Relaxed structures from a DFT study of NO adsorbed on Sc/Si-terminated ScSi(010) (axes c < a < b)

They can include metastable forms and reference structures, such as a clean host or a free molecule. Learned potentials proposed many of the starting structures, and made any amorphous part.

A slab (NOSc32Si32), relaxed in rev-vdW-DF2 with the first 32 atoms held:
66
Lattice="10.8048 0 0 -0.896 10.7675 0 0 0 22.5" pbc="T T F"
Sc 0.619 0.673 6
Sc 6.022 0.673 6
Sc 3.096 3.365 6
Sc 8.499 3.365 6
Sc 0.171 6.057 6
Sc 5.574 6.057 6
Sc 2.648 8.749 6
Sc 8.051 8.749 6
Si 3.321 0.673 6.562
Si 8.723 0.673 6.562
Si 0.395 3.365 6.562
Si 5.798 3.365 6.562
Si 2.873 6.057 6.562
Si 8.275 6.057 6.562
Si -0.053 8.749 6.562
Si 5.35 8.749 6.562
Si 4.559 2.019 8.182
Si 9.961 2.019 8.182
Si 1.634 4.711 8.182
Si 7.036 4.711 8.182
Si 4.111 7.403 8.182
Si 9.514 7.403 8.182
Si 1.186 10.095 8.182
Si 6.588 10.095 8.182
Sc 1.858 2.019 8.744
Sc 7.26 2.019 8.744
Sc 4.335 4.711 8.744
Sc 9.738 4.711 8.744
Sc 1.41 7.403 8.744
Sc 6.812 7.403 8.744
Sc 3.887 10.095 8.744
Sc 9.289 10.095 8.744
Sc 4.503 2.008 10.944
Sc 9.981 2.001 10.922
Sc 7.001 4.744 10.887
Sc 9.52 7.46 10.944
Sc 1.682 4.713 10.952
Sc 4.132 7.384 10.961
Sc 6.59 10.046 10.952
Sc 1.173 10.106 10.958
Si 7.168 1.937 11.398
Si 9.812 4.81 11.398
Si 1.844 2.038 11.546
Si 1.423 7.408 11.498
Si 3.883 10.081 11.498
Si 9.269 10.107 11.546
Si 4.344 4.687 11.554
Si 6.837 7.395 11.554
Si 8.46 3.401 12.601
Si 0.635 0.658 13.158
Si 6.036 0.657 13.169
Si 3.081 3.357 13.231
Si 0.188 6.044 13.169
Si 5.588 6.043 13.197
Si 2.657 8.741 13.179
Si 8.057 8.764 13.231
Sc 3.338 0.664 13.605
Sc 5.983 3.354 13.648
Sc 8.301 5.873 13.648
Sc 2.874 6.053 13.613
Sc -0.042 8.732 13.605
Sc 5.354 8.748 13.613
Sc 8.759 0.941 13.727
Sc 0.132 3.307 13.727
N 8.244 3.599 14.36
O 9.32 2.61 14.971

A slab (NOSc32Si32), relaxed in rev-vdW-DF2 with the first 32 atoms held:
66
Lattice="10.8048 0 0 -0.896 10.7675 0 0 0 22.5" pbc="T T F"
Sc 0.619 0.673 6
Sc 6.022 0.673 6
Sc 3.096 3.365 6
Sc 8.499 3.365 6
Sc 0.171 6.057 6
Sc 5.574 6.057 6
Sc 2.648 8.749 6
Sc 8.051 8.749 6
Si 3.321 0.673 6.562
Si 8.723 0.673 6.562
Si 0.395 3.365 6.562
Si 5.798 3.365 6.562
Si 2.873 6.057 6.562
Si 8.275 6.057 6.562
Si -0.053 8.749 6.562
Si 5.35 8.749 6.562
Si 4.559 2.019 8.182
Si 9.961 2.019 8.182
Si 1.634 4.711 8.182
Si 7.036 4.711 8.182
Si 4.111 7.403 8.182
Si 9.514 7.403 8.182
Si 1.186 10.095 8.182
Si 6.588 10.095 8.182
Sc 1.858 2.019 8.744
Sc 7.26 2.019 8.744
Sc 4.335 4.711 8.744
Sc 9.738 4.711 8.744
Sc 1.41 7.403 8.744
Sc 6.812 7.403 8.744
Sc 3.887 10.095 8.744
Sc 9.289 10.095 8.744
Sc 9.933 2.017 10.932
Sc 1.642 4.697 10.949
Sc 4.125 7.396 10.95
Sc 9.537 7.406 10.932
Sc 1.184 10.071 10.932
Sc 6.588 10.123 10.932
Sc 4.542 2.016 10.954
Sc 7.037 4.728 10.955
Si 1.831 1.997 11.451
Si 7.24 2.037 11.531
Si 4.342 4.704 11.483
Si 9.742 4.712 11.508
Si 1.428 7.386 11.532
Si 6.832 7.431 11.451
Si 3.886 10.09 11.508
Si 9.288 10.096 11.477
Si 0.615 0.669 13.135
Si 3.029 3.278 13.107
Si 5.654 6.132 13.108
Si 8.055 8.754 13.135
Si 6.013 0.686 13.168
Si 8.485 3.372 13.168
Si 0.19 6.052 13.17
Si 2.655 8.73 13.17
Sc 3.308 0.664 13.587
Sc 8.737 0.66 13.58
Sc 0.398 3.354 13.582
Sc 8.283 6.07 13.587
Sc 5.361 8.747 13.582
Sc -0.068 8.762 13.579
Sc 5.663 3.488 13.717
Sc 3.006 5.933 13.776
N 4.487 4.571 14.863
O 3.674 5.32 15.59

A slab (NOSc32Si32), relaxed in rev-vdW-DF2 with the first 32 atoms held:
66
Lattice="10.8048 0 0 -0.896 10.7675 0 0 0 22.5" pbc="T T F"
Sc 0.619 0.673 6
Sc 6.022 0.673 6
Sc 3.096 3.365 6
Sc 8.499 3.365 6
Sc 0.171 6.057 6
Sc 5.574 6.057 6
Sc 2.648 8.749 6
Sc 8.051 8.749 6
Si 3.321 0.673 6.562
Si 8.723 0.673 6.562
Si 0.395 3.365 6.562
Si 5.798 3.365 6.562
Si 2.873 6.057 6.562
Si 8.275 6.057 6.562
Si -0.053 8.749 6.562
Si 5.35 8.749 6.562
Si 4.559 2.019 8.182
Si 9.961 2.019 8.182
Si 1.634 4.711 8.182
Si 7.036 4.711 8.182
Si 4.111 7.403 8.182
Si 9.514 7.403 8.182
Si 1.186 10.095 8.182
Si 6.588 10.095 8.182
Sc 1.858 2.019 8.744
Sc 7.26 2.019 8.744
Sc 4.335 4.711 8.744
Sc 9.738 4.711 8.744
Sc 1.41 7.403 8.744
Sc 6.812 7.403 8.744
Sc 3.887 10.095 8.744
Sc 9.289 10.095 8.744
Sc 4.558 1.996 10.932
Sc 9.961 2.047 10.932
Sc 1.606 4.709 10.932
Sc 4.12 7.389 10.949
Sc 1.209 10.098 10.932
Sc 6.603 10.088 10.949
Sc 7.019 4.708 10.954
Sc 9.515 7.42 10.955
Si 1.856 2.021 11.477
Si 7.26 2.014 11.508
Si 4.309 4.689 11.451
Si 9.718 4.729 11.531
Si 1.415 7.404 11.508
Si 6.82 7.396 11.483
Si 3.906 10.078 11.532
Si 9.309 10.123 11.451
Si 0.623 0.679 13.135
Si 3.092 3.361 13.136
Si 5.506 5.971 13.107
Si 8.132 8.823 13.109
Si 6.028 0.655 13.17
Si 8.491 3.378 13.168
Si 0.158 6.065 13.168
Si 2.668 8.744 13.17
Sc 3.305 0.688 13.578
Sc 8.734 0.671 13.582
Sc 0.409 3.353 13.58
Sc 5.785 3.356 13.587
Sc 2.876 6.047 13.582
Sc -0.044 8.762 13.587
Sc 8.142 6.181 13.716
Sc 5.485 8.626 13.776
N 6.971 7.269 14.863
O 6.16 8.02 15.59

A slab (NOSc32Si32), relaxed in rev-vdW-DF2 with the first 32 atoms held:
66
Lattice="10.8048 0 0 -0.896 10.7675 0 0 0 22.5" pbc="T T F"
Sc 0.619 0.673 6
Sc 6.022 0.673 6
Sc 3.096 3.365 6
Sc 8.499 3.365 6
Sc 0.171 6.057 6
Sc 5.574 6.057 6
Sc 2.648 8.749 6
Sc 8.051 8.749 6
Si 3.321 0.673 6.562
Si 8.723 0.673 6.562
Si 0.395 3.365 6.562
Si 5.798 3.365 6.562
Si 2.873 6.057 6.562
Si 8.275 6.057 6.562
Si -0.053 8.749 6.562
Si 5.35 8.749 6.562
Si 4.559 2.019 8.182
Si 9.961 2.019 8.182
Si 1.634 4.711 8.182
Si 7.036 4.711 8.182
Si 4.111 7.403 8.182
Si 9.514 7.403 8.182
Si 1.186 10.095 8.182
Si 6.588 10.095 8.182
Sc 1.858 2.019 8.744
Sc 7.26 2.019 8.744
Sc 4.335 4.711 8.744
Sc 9.738 4.711 8.744
Sc 1.41 7.403 8.744
Sc 6.812 7.403 8.744
Sc 3.887 10.095 8.744
Sc 9.289 10.095 8.744
Sc 9.997 1.986 10.887
Sc 1.69 4.721 10.944
Sc 7.016 4.729 10.921
Sc 6.582 10.037 10.944
Sc 4.511 2.017 10.952
Sc 4.123 7.391 10.958
Sc 9.512 7.451 10.952
Sc 1.165 10.114 10.961
Si 7.186 1.92 11.398
Si 9.83 4.793 11.398
Si 4.349 4.691 11.546
Si 1.414 7.416 11.498
Si 6.833 7.391 11.547
Si 3.874 10.09 11.498
Si 1.849 2.042 11.554
Si 9.265 10.102 11.554
Si 8.538 3.329 12.601
Si 0.605 0.687 13.197
Si 6.005 0.686 13.169
Si 3.112 3.373 13.231
Si 0.157 6.073 13.169
Si 5.558 6.071 13.158
Si 8.045 8.733 13.231
Si 2.64 8.756 13.179
Sc 3.319 0.677 13.613
Sc 8.697 0.857 13.648
Sc 0.21 3.375 13.648
Sc 2.855 6.066 13.605
Sc -0.057 8.75 13.613
Sc 5.34 8.765 13.605
Sc 6.061 3.423 13.728
Sc 8.238 5.788 13.728
N 8.755 3.13 14.359
O 7.677 4.121 14.972

A slab (NOSc32Si32), relaxed in rev-vdW-DF2 with the first 32 atoms held:
66
Lattice="10.8048 0 0 -0.896 10.7675 0 0 0 22.5" pbc="T T F"
Sc 0.619 0.673 6
Sc 6.022 0.673 6
Sc 3.096 3.365 6
Sc 8.499 3.365 6
Sc 0.171 6.057 6
Sc 5.574 6.057 6
Sc 2.648 8.749 6
Sc 8.051 8.749 6
Si 3.321 0.673 6.562
Si 8.723 0.673 6.562
Si 0.395 3.365 6.562
Si 5.798 3.365 6.562
Si 2.873 6.057 6.562
Si 8.275 6.057 6.562
Si -0.053 8.749 6.562
Si 5.35 8.749 6.562
Si 4.559 2.019 8.182
Si 9.961 2.019 8.182
Si 1.634 4.711 8.182
Si 7.036 4.711 8.182
Si 4.111 7.403 8.182
Si 9.514 7.403 8.182
Si 1.186 10.095 8.182
Si 6.588 10.095 8.182
Sc 1.858 2.019 8.744
Sc 7.26 2.019 8.744
Sc 4.335 4.711 8.744
Sc 9.738 4.711 8.744
Sc 1.41 7.403 8.744
Sc 6.812 7.403 8.744
Sc 3.887 10.095 8.744
Sc 9.289 10.095 8.744
Sc 9.981 2.005 10.915
Sc 1.633 4.712 10.936
Sc 7.034 4.708 10.94
Sc 4.095 7.422 10.915
Sc 9.508 7.397 10.949
Sc 1.188 10.097 10.936
Sc 6.59 10.094 10.936
Sc 4.573 2.035 10.956
Si 1.88 2.026 11.504
Si 7.27 2.014 11.493
Si 4.33 4.721 11.493
Si 9.734 4.708 11.509
Si 1.394 7.403 11.5
Si 6.809 7.398 11.511
Si 3.892 10.118 11.504
Si 9.291 10.079 11.5
Si 8.568 3.291 13.084
Si 5.491 6.121 13.086
Si 0.634 0.665 13.153
Si 6.028 0.715 13.163
Si 3.136 3.375 13.161
Si 0.148 6.053 13.159
Si 8.049 8.726 13.16
Si 2.639 8.763 13.154
Sc 3.333 0.687 13.594
Sc 8.742 0.654 13.58
Sc 0.423 3.354 13.581
Sc 2.852 6.074 13.581
Sc -0.059 8.742 13.593
Sc 5.336 8.777 13.582
Sc 8.126 5.897 13.776
Sc 5.963 3.55 13.868
N 7.154 4.869 15.142
O 6.386 4.053 15.815
